Relaxed structures from a DFT study of the gas-phase ligand exchange Ru(CH3)Cp(CO)2 + BH3 → RuHCp(CO)2 + BH2CH3

They can include metastable forms and fragments. Learned potentials proposed many of the starting structures.

The products' complex (1 B, 8 C, 11 H, 2 O and 1 Ru atoms, singlet), relaxed in ωB97X-D3(BJ):
23
pbc="F F F"
Ru 0.506 -0.206 0.526
C 0.215 0.391 -3.138
H 1.096 1.037 -2.994
H -0.35 0.821 -3.985
H 0.569 -0.6 -3.468
C 0.073 0.587 2.578
H 0.73 1.27 3.115
C -0.999 0.963 1.691
H -1.294 1.977 1.426
C -1.616 -0.229 1.225
H -2.427 -0.278 0.5
C -0.929 -1.347 1.788
H -1.178 -2.396 1.637
C 0.112 -0.83 2.636
H 0.813 -1.425 3.221
C 1.545 1.216 -0.148
O 2.156 2.104 -0.522
C 1.843 -1.465 0.132
O 2.643 -2.255 -0.076
B -0.774 0.337 -1.883
H -1.071 1.386 -1.361
H 0.016 -0.586 -0.983
H -1.677 -0.473 -1.92
